Relaxed structures from a DFT study of the etch step (*O)2HfF2 + HF(g) + H2O(g) → (*O)HfF3 + *OH + H2O(g) (HF breaking the Hf-O back bond, with H2O as the proton's relay; once the site has reacted with 1 HF; Hf in place of the reacting Si atom; the site also has a dative bond to *OH) on α-cristobalite SiO2(101) with 4.9 single silanols per nm²

They can include metastable forms, forms that only their symmetry keeps from distorting, and reference structures, such as a clean host or a free molecule. Many lattices were held, and may come from another functional. Learned potentials proposed many of the starting structures, and made any amorphous part.

A slab (3 F, 17 H, 1 Hf, 63 O and 31 Si atoms), relaxed in r2SCAN+rVV10 with the first 40 atoms held:
115
Lattice="12.8567 0 0 -2.0524 12.6918 0 0 0 25" pbc="T T F"
H 7.08 2.814 6
H 3.353 5.987 6
H -0.375 9.16 6
H 8.755 12.333 6
H 1.73 0.184 6.474
H 10.859 3.357 6.474
H 7.132 6.53 6.474
H 3.405 9.703 6.474
O 5.86 1.102 7.332
O 2.133 4.275 7.332
O 11.262 7.448 7.332
O 7.535 10.621 7.332
Si 6.589 2.542 7.355
Si 2.862 5.715 7.355
Si -0.866 8.888 7.355
Si 8.264 12.061 7.355
Si 2.254 0.295 7.843
O 9.267 0.518 7.774
Si 11.383 3.467 7.843
O 5.539 3.691 7.774
Si 7.656 6.64 7.843
O 1.812 6.864 7.774
Si 3.929 9.813 7.843
O 10.941 10.037 7.774
O 0 2.816 7.898
O 9.129 5.989 7.898
O 5.402 9.162 7.898
O 1.675 12.335 7.898
Si 5.232 0.017 8.345
O 2.383 1.84 8.29
Si 1.505 3.19 8.345
O 11.512 5.013 8.29
Si 10.634 6.363 8.345
O 7.785 8.186 8.29
Si 6.907 9.536 8.345
O 4.058 11.358 8.29
O 7.806 2.577 8.414
O 4.078 5.75 8.414
O 0.351 8.923 8.414
O 9.481 12.096 8.414
Si 9.11 1.723 8.842
Si 5.376 4.888 8.846
Si 1.653 8.059 8.847
Si 10.779 11.24 8.848
O 10.409 2.68 8.862
O 6.676 5.85 8.865
O 2.949 9.026 8.868
O -0.774 12.191 8.864
O 5.283 0.641 9.833
O 1.56 3.85 9.818
O 10.661 7.026 9.815
O 6.823 10.163 9.851
O 8.969 1.121 10.332
O 5.179 4.246 10.311
O 1.49 7.415 10.32
O 10.561 10.68 10.349
O 1.6 11.703 11.081
Si 4.503 0.408 11.222
O 0.175 2.17 11.238
O 9.184 5.423 11.249
Si 0.926 3.605 11.276
Si 10.009 6.812 11.276
Si 6.25 9.897 11.347
O 5.459 8.496 11.38
O 3.488 1.647 11.474
O -0.097 4.801 11.623
O 9.032 8.046 11.62
Si 9.533 1.424 11.819
Si 5.731 4.428 11.822
Si 1.986 7.655 11.844
H 5.542 11.971 11.788
Si 11.07 10.87 11.871
O 5.182 11.06 11.867
O 7.21 3.811 11.992
O 10.98 0.761 12.094
O 9.681 3.003 12.101
O 3.436 7.028 12.147
O 2.103 9.26 12.07
O -0.341 10.163 12.064
O 5.836 5.995 12.166
Si 1.199 10.574 12.164
O -1.551 12.427 12.25
Si 8.719 4.292 12.315
Si 12.525 1.122 12.365
O 2.078 3.615 12.418
O 11.188 6.785 12.379
Si 5 7.342 12.435
O 7.467 9.971 12.393
O 5.502 0.316 12.471
O 8.43 0.683 12.742
Si 3.391 2.71 12.702
O 4.71 3.636 12.8
Si -0.349 5.937 12.756
O 0.911 6.957 12.826
Si 8.788 9.133 12.806
O 10.038 10.159 12.876
H 8.635 0.369 13.635
O 1.622 11.203 13.652
O -0.128 1.779 13.841
O 8.793 4.843 13.831
Hf 3.912 11.785 13.944
O 5.373 7.757 13.951
H 1.092 11.942 13.985
O 3.094 1.926 14.102
H 0.767 1.746 14.206
H 9.649 5.109 14.188
O -0.672 5.243 14.187
H 4.879 8.515 14.309
O 8.614 8.453 14.255
F 3.866 9.878 14.293
H -0.318 4.363 14.353
H 7.761 8.039 14.439
H 3.836 1.589 14.626
F 5.618 12.084 14.788
F 5.026 0.119 15.281

A slab (3 F, 17 H, 1 Hf, 63 O and 31 Si atoms), relaxed in r2SCAN+rVV10 with the first 40 atoms held:
115
Lattice="12.8567 0 0 -2.0524 12.6918 0 0 0 25" pbc="T T F"
H 7.08 2.814 6
H 3.353 5.987 6
H -0.375 9.16 6
H 8.755 12.333 6
H 1.73 0.184 6.474
H 10.859 3.357 6.474
H 7.132 6.53 6.474
H 3.405 9.703 6.474
O 5.86 1.102 7.332
O 2.133 4.275 7.332
O 11.262 7.448 7.332
O 7.535 10.621 7.332
Si 6.589 2.542 7.355
Si 2.862 5.715 7.355
Si -0.866 8.888 7.355
Si 8.264 12.061 7.355
Si 2.254 0.295 7.843
O 9.267 0.518 7.774
Si 11.383 3.467 7.843
O 5.539 3.691 7.774
Si 7.656 6.64 7.843
O 1.812 6.864 7.774
Si 3.929 9.813 7.843
O 10.941 10.037 7.774
O 0 2.816 7.898
O 9.129 5.989 7.898
O 5.402 9.162 7.898
O 1.675 12.335 7.898
Si 5.232 0.017 8.345
O 2.383 1.84 8.29
Si 1.505 3.19 8.345
O 11.512 5.013 8.29
Si 10.634 6.363 8.345
O 7.785 8.186 8.29
Si 6.907 9.536 8.345
O 4.058 11.358 8.29
O 7.806 2.577 8.414
O 4.078 5.75 8.414
O 0.351 8.923 8.414
O 9.481 12.096 8.414
Si 9.111 1.724 8.842
Si 5.377 4.889 8.847
Si 1.652 8.057 8.843
Si 10.78 11.239 8.848
O 10.408 2.681 8.862
O 6.676 5.851 8.864
O 2.948 9.025 8.869
O -0.773 12.191 8.865
O 5.273 0.642 9.837
O 1.562 3.863 9.809
O 10.663 7.025 9.817
O 6.824 10.161 9.853
O 8.98 1.121 10.332
O 5.183 4.259 10.318
O 1.47 7.395 10.305
O 10.574 10.66 10.343
O 1.632 11.703 11.115
Si 4.511 0.423 11.241
O 0.196 2.17 11.226
O 9.183 5.42 11.246
Si 0.929 3.614 11.265
Si 10.009 6.808 11.275
Si 6.252 9.893 11.349
O 5.452 8.496 11.375
O 3.494 1.656 11.503
O -0.116 4.795 11.606
O 9.033 8.041 11.624
Si 9.549 1.424 11.817
Si 5.731 4.44 11.831
Si 1.976 7.625 11.823
H 5.573 11.963 11.828
Si 11.084 10.864 11.864
O 5.192 11.057 11.881
O 7.208 3.818 12.001
O 11 0.776 12.099
O 9.678 3.003 12.106
O 3.43 6.999 12.108
O 2.096 9.227 12.054
O -0.329 10.15 12.072
O 5.843 6.006 12.185
Si 1.214 10.56 12.162
O -1.542 12.423 12.214
Si 8.72 4.293 12.317
Si 12.553 1.122 12.357
O 2.084 3.658 12.398
O 11.184 6.779 12.384
Si 4.982 7.343 12.426
O 7.47 9.961 12.396
O 5.517 0.335 12.486
O 8.453 0.665 12.738
Si 3.379 2.737 12.717
Si -0.356 5.92 12.75
O 4.708 3.652 12.806
O 0.91 6.934 12.821
Si 8.798 9.132 12.805
O 10.048 10.159 12.87
H 8.668 0.357 13.632
O 1.627 11.233 13.633
O -0.07 1.77 13.83
O 8.807 4.85 13.832
O 5.303 7.784 13.946
Hf 3.928 11.821 13.967
O 3.033 2.017 14.132
H 0.839 1.738 14.165
H 9.672 5.085 14.187
O -0.676 5.219 14.178
H -0.305 4.345 14.346
H 4.802 8.54 14.297
O 8.641 8.464 14.263
F 3.808 9.926 14.411
H 1.34 10.74 14.412
H 7.803 8.027 14.455
H 3.702 1.48 14.582
F 5.65 12.081 14.788
F 5.06 0.111 15.333

A slab (3 F, 17 H, 1 Hf, 63 O and 31 Si atoms), relaxed in r2SCAN+rVV10 with the first 40 atoms held:
115
Lattice="12.8567 0 0 -2.0524 12.6918 0 0 0 25" pbc="T T F"
H 7.08 2.814 6
H 3.353 5.987 6
H -0.375 9.16 6
H 8.755 12.333 6
H 1.73 0.184 6.474
H 10.859 3.357 6.474
H 7.132 6.53 6.474
H 3.405 9.703 6.474
O 5.86 1.102 7.332
O 2.133 4.275 7.332
O 11.262 7.448 7.332
O 7.535 10.621 7.332
Si 6.589 2.542 7.355
Si 2.862 5.715 7.355
Si -0.866 8.888 7.355
Si 8.264 12.061 7.355
Si 2.254 0.295 7.843
O 9.267 0.518 7.774
Si 11.383 3.467 7.843
O 5.539 3.691 7.774
Si 7.656 6.64 7.843
O 1.812 6.864 7.774
Si 3.929 9.813 7.843
O 10.941 10.037 7.774
O 0 2.816 7.898
O 9.129 5.989 7.898
O 5.402 9.162 7.898
O 1.675 12.335 7.898
Si 5.232 0.017 8.345
O 2.383 1.84 8.29
Si 1.505 3.19 8.345
O 11.512 5.013 8.29
Si 10.634 6.363 8.345
O 7.785 8.186 8.29
Si 6.907 9.536 8.345
O 4.058 11.358 8.29
O 7.806 2.577 8.414
O 4.078 5.75 8.414
O 0.351 8.923 8.414
O 9.481 12.096 8.414
Si 9.111 1.724 8.841
Si 5.376 4.889 8.847
Si 1.651 8.057 8.843
Si 10.78 11.239 8.847
O 10.408 2.682 8.863
O 6.676 5.85 8.865
O 2.947 9.025 8.869
O -0.773 12.191 8.865
O 5.275 0.648 9.833
O 1.557 3.863 9.81
O 10.663 7.024 9.817
O 6.826 10.159 9.855
O 8.981 1.12 10.332
O 5.181 4.258 10.318
O 1.472 7.393 10.304
O 10.574 10.657 10.34
O 1.634 11.709 11.106
Si 4.508 0.43 11.235
O 0.188 2.18 11.237
O 9.182 5.423 11.245
Si 0.927 3.621 11.27
Si 10.009 6.81 11.275
O 5.452 8.499 11.382
Si 6.254 9.895 11.351
O 3.489 1.661 11.495
O -0.11 4.807 11.616
O 9.034 8.045 11.62
Si 9.55 1.426 11.817
Si 5.731 4.437 11.83
Si 1.978 7.631 11.82
H 5.572 11.969 11.812
Si 11.086 10.867 11.858
O 5.194 11.063 11.877
O 7.21 3.817 11.996
O 2.102 9.234 12.041
O 10.998 0.775 12.103
O 9.68 3.006 12.098
O 3.429 7.002 12.11
O -0.326 10.154 12.068
O 5.841 6.004 12.185
Si 1.217 10.565 12.152
O -1.539 12.426 12.202
Si 8.719 4.294 12.313
Si 12.552 1.122 12.361
O 2.087 3.661 12.401
O 11.182 6.784 12.386
Si 4.983 7.342 12.429
O 7.471 9.961 12.4
O 5.514 0.347 12.48
O 8.451 0.674 12.74
Si 3.38 2.736 12.715
O 4.713 3.645 12.807
Si -0.354 5.934 12.757
O 0.909 6.952 12.823
Si 8.803 9.135 12.804
O 10.052 10.164 12.867
H 8.669 0.368 13.633
O 1.632 11.239 13.623
O -0.071 1.749 13.842
O 8.804 4.848 13.83
O 5.303 7.775 13.951
Hf 3.927 11.835 13.959
O 3.035 2.009 14.127
H 0.839 1.719 14.176
H 9.67 5.079 14.187
O -0.675 5.248 14.192
H 4.811 8.54 14.295
O 8.658 8.463 14.26
H -0.274 4.396 14.393
F 3.826 9.934 14.385
H 1.334 10.758 14.405
H 7.827 8.014 14.456
H 3.705 1.472 14.575
F 5.636 12.112 14.8
F 5.04 0.107 15.327
